Relaxed structures: Fm-3m Co2FeGa(100) on I41/a BaMoO4(001)

2 cells of Co2FeGa(100) on 1 of BaMoO4(001), with [010] along [100]; the film is strained by −1.1% and −1.1% in the plane and +1.3% along its normal. The learned potential PET-MAD placed the film on the substrate, for up to three pairs of terminations. DFT then relaxed up to 6 Å on each side of the interface, with the rest of the substrate held and the rest of the film rigid, and the same atoms of each slab alone.

The interface (6 Ba, 20 Co, 10 Fe, 10 Ga, 6 Mo and 24 O atoms), relaxed in r2SCAN+rVV10:
76
Lattice="5.5882 0 0 0 5.5882 0 0 0 46.08" pbc="T T F"
O 4.354 2.029 6.783
O 1.219 3.564 6.782
Ba 2.793 5.587 7.719
Mo 5.584 2.792 7.774
O 0.779 1.482 8.712
O 4.805 4.098 8.721
O 3.495 1.492 9.884
O 2.093 4.094 9.884
Ba 5.588 0.001 10.864
Mo 2.795 2.794 10.867
O 1.496 2.102 11.857
O 4.093 3.486 11.857
O 4.093 0.692 13.028
O 1.496 4.896 13.028
Mo 2.794 0 14.021
Ba 0 2.794 14.021
O 2.102 1.299 15.013
O 3.486 4.29 15.013
O 4.896 1.299 16.185
O 0.692 4.29 16.185
Mo 0 0 17.177
Ba 2.794 2.794 17.177
O 1.299 0.692 18.17
O 4.29 4.896 18.17
O 4.29 2.102 19.341
O 1.299 3.486 19.341
Ba 2.793 0.004 20.321
Mo 5.587 2.795 20.333
O 0.707 1.495 21.311
O 4.86 4.087 21.312
O 1.974 4.032 22.426
O 3.591 1.547 22.458
Mo 2.779 2.801 23.426
Ba 5.587 5.587 23.456
O 1.596 1.946 24.46
O 3.933 3.693 24.464
Fe 1.397 1.447 26.506
Ga 4.184 1.395 26.538
Ga 1.362 4.247 26.546
Fe 4.145 4.195 26.498
Co 2.773 0.027 27.905
Co 5.564 0.027 27.896
Co 2.772 2.82 27.897
Co 5.564 2.82 27.894
Ga 1.371 1.423 29.373
Fe 4.168 1.424 29.398
Fe 1.374 4.218 29.397
Ga 4.17 4.218 29.374
Co 2.77 0.026 30.797
Co 5.565 0.027 30.797
Co 2.77 2.821 30.796
Co 5.564 2.82 30.799
Fe 1.373 1.423 32.239
Ga 4.167 1.423 32.239
Ga 1.373 4.218 32.239
Fe 4.167 4.218 32.239
Co 2.77 0.026 33.67
Co 5.564 0.026 33.67
Co 2.77 2.821 33.67
Co 5.564 2.821 33.67
Ga 1.373 1.423 35.101
Fe 4.167 1.423 35.101
Fe 1.373 4.218 35.101
Ga 4.167 4.218 35.101
Co 2.77 0.026 36.532
Co 5.564 0.026 36.532
Co 2.77 2.821 36.532
Co 5.564 2.821 36.532
Fe 1.373 1.423 37.963
Ga 4.167 1.423 37.963
Ga 1.373 4.218 37.963
Fe 4.167 4.218 37.963
Co 2.77 0.026 39.394
Co 5.564 0.026 39.394
Co 2.77 2.821 39.394
Co 5.564 2.821 39.394

The strained slab of Fm-3m Co2FeGa(100) alone (20 Co, 10 Fe and 10 Ga atoms), relaxed in r2SCAN+rVV10:
40
Lattice="5.5882 0 0 0 5.5882 0 0 0 25.92" pbc="T T F"
Ga 4.29 1.85 6.486
Ga 1.496 4.644 6.486
Fe 1.498 1.852 6.59
Fe 4.292 4.646 6.59
Co 0.101 0.455 7.883
Co 2.892 0.452 7.883
Co 0.098 3.247 7.883
Co 2.895 3.249 7.883
Fe 4.291 1.85 9.408
Ga 1.498 1.851 9.388
Fe 1.497 4.644 9.408
Ga 4.292 4.645 9.388
Co 0.101 0.453 10.805
Co 2.895 0.453 10.804
Co 0.101 3.247 10.804
Co 2.895 3.248 10.805
Fe 1.499 1.85 12.245
Ga 4.293 1.85 12.245
Ga 1.499 4.644 12.245
Fe 4.293 4.644 12.245
Co 0.102 0.453 13.676
Co 2.896 0.453 13.676
Co 0.102 3.247 13.676
Co 2.896 3.247 13.676
Ga 1.499 1.85 15.107
Fe 4.293 1.85 15.107
Fe 1.499 4.644 15.107
Ga 4.293 4.644 15.107
Co 0.102 0.453 16.538
Co 2.896 0.453 16.538
Co 0.102 3.247 16.538
Co 2.896 3.247 16.538
Fe 1.499 1.85 17.969
Ga 4.293 1.85 17.969
Ga 1.499 4.644 17.969
Fe 4.293 4.644 17.969
Co 0.102 0.453 19.4
Co 2.896 0.453 19.4
Co 0.102 3.247 19.4
Co 2.896 3.247 19.4

The interface (6 Ba, 20 Co, 10 Fe, 10 Ga, 6 Mo and 24 O atoms), relaxed in r2SCAN+rVV10:
76
Lattice="5.5882 0 0 0 5.5882 0 0 0 46.08" pbc="T T F"
O 4.354 2.029 6.872
O 1.219 3.564 6.871
Ba 2.793 5.587 7.808
Mo 5.584 2.792 7.863
O 0.779 1.482 8.801
O 4.805 4.098 8.81
O 3.495 1.492 9.973
O 2.093 4.094 9.973
Ba 5.588 0.001 10.953
Mo 2.795 2.794 10.955
O 1.496 2.102 11.946
O 4.093 3.486 11.946
O 4.093 0.692 13.117
O 1.496 4.896 13.117
Mo 2.794 0 14.11
Ba 0 2.794 14.11
O 2.102 1.299 15.102
O 3.486 4.29 15.102
O 4.896 1.299 16.274
O 0.692 4.29 16.274
Mo 0 0 17.266
Ba 2.794 2.794 17.266
O 1.299 0.692 18.259
O 4.29 4.896 18.259
O 4.29 2.102 19.43
O 1.299 3.486 19.43
Mo 0 2.795 20.407
Ba 2.802 5.578 20.481
O 0.663 1.478 21.388
O 4.906 4.093 21.392
O 2.129 4.007 22.749
O 3.344 1.317 22.883
Ba 0.094 0.026 23.542
Mo 2.851 2.771 23.794
O 4.441 3.457 24.35
O 1.413 2.045 24.746
Co 4.14 3.393 26.239
Co 1.439 3.355 26.29
Co 4.12 0.716 26.428
Co 1.446 0.817 26.372
Ga 0.03 4.846 27.735
Ga 2.801 2.112 27.948
Fe 5.558 2.081 27.927
Fe 2.771 4.859 27.86
Co 4.199 0.65 29.287
Co 1.376 0.665 29.277
Co 1.369 3.494 29.297
Co 4.202 3.51 29.293
Fe 2.789 2.078 30.736
Ga 5.579 2.075 30.748
Fe 5.582 4.877 30.749
Ga 2.782 4.875 30.751
Co 1.391 0.683 32.174
Co 4.185 0.683 32.174
Co 1.391 3.477 32.174
Co 4.185 3.477 32.174
Ga 2.788 2.08 33.605
Fe 5.582 2.08 33.605
Fe 2.788 4.874 33.605
Ga 5.582 4.874 33.605
Co 1.391 0.683 35.036
Co 4.185 0.683 35.036
Co 1.391 3.477 35.036
Co 4.185 3.477 35.036
Fe 2.788 2.08 36.467
Ga 5.582 2.08 36.467
Ga 2.788 4.874 36.467
Fe 5.582 4.874 36.467
Co 1.391 0.683 37.898
Co 4.185 0.683 37.898
Co 1.391 3.477 37.898
Co 4.185 3.477 37.898
Ga 2.788 2.08 39.329
Fe 5.582 2.08 39.329
Fe 2.788 4.874 39.329
Ga 5.582 4.874 39.329

The strained slab of Fm-3m Co2FeGa(100) alone (20 Co, 10 Fe and 10 Ga atoms), relaxed in r2SCAN+rVV10:
40
Lattice="5.5882 0 0 0 5.5882 0 0 0 25.92" pbc="T T F"
Co 1.597 0.899 6.417
Co 4.391 0.899 6.418
Co 1.597 3.693 6.418
Co 4.391 3.693 6.417
Ga 2.994 2.296 7.92
Ga 0.2 5.09 7.92
Fe 0.2 2.296 7.986
Fe 2.994 5.09 7.986
Co 1.597 0.899 9.374
Co 4.391 0.899 9.374
Co 1.597 3.693 9.374
Co 4.391 3.693 9.374
Ga 0.2 2.296 10.829
Fe 2.994 2.296 10.819
Fe 0.2 5.09 10.819
Ga 2.994 5.09 10.829
Co 1.597 0.899 12.245
Co 4.391 0.899 12.245
Co 1.597 3.693 12.245
Co 4.391 3.693 12.245
Fe 0.2 2.296 13.676
Ga 2.994 2.296 13.676
Ga 0.2 5.09 13.676
Fe 2.994 5.09 13.676
Co 1.597 0.899 15.107
Co 4.391 0.899 15.107
Co 1.597 3.693 15.107
Co 4.391 3.693 15.107
Ga 0.2 2.296 16.538
Fe 2.994 2.296 16.538
Fe 0.2 5.09 16.538
Ga 2.994 5.09 16.538
Co 1.597 0.899 17.969
Co 4.391 0.899 17.969
Co 1.597 3.693 17.969
Co 4.391 3.693 17.969
Fe 0.2 2.296 19.4
Ga 2.994 2.296 19.4
Ga 0.2 5.09 19.4
Fe 2.994 5.09 19.4
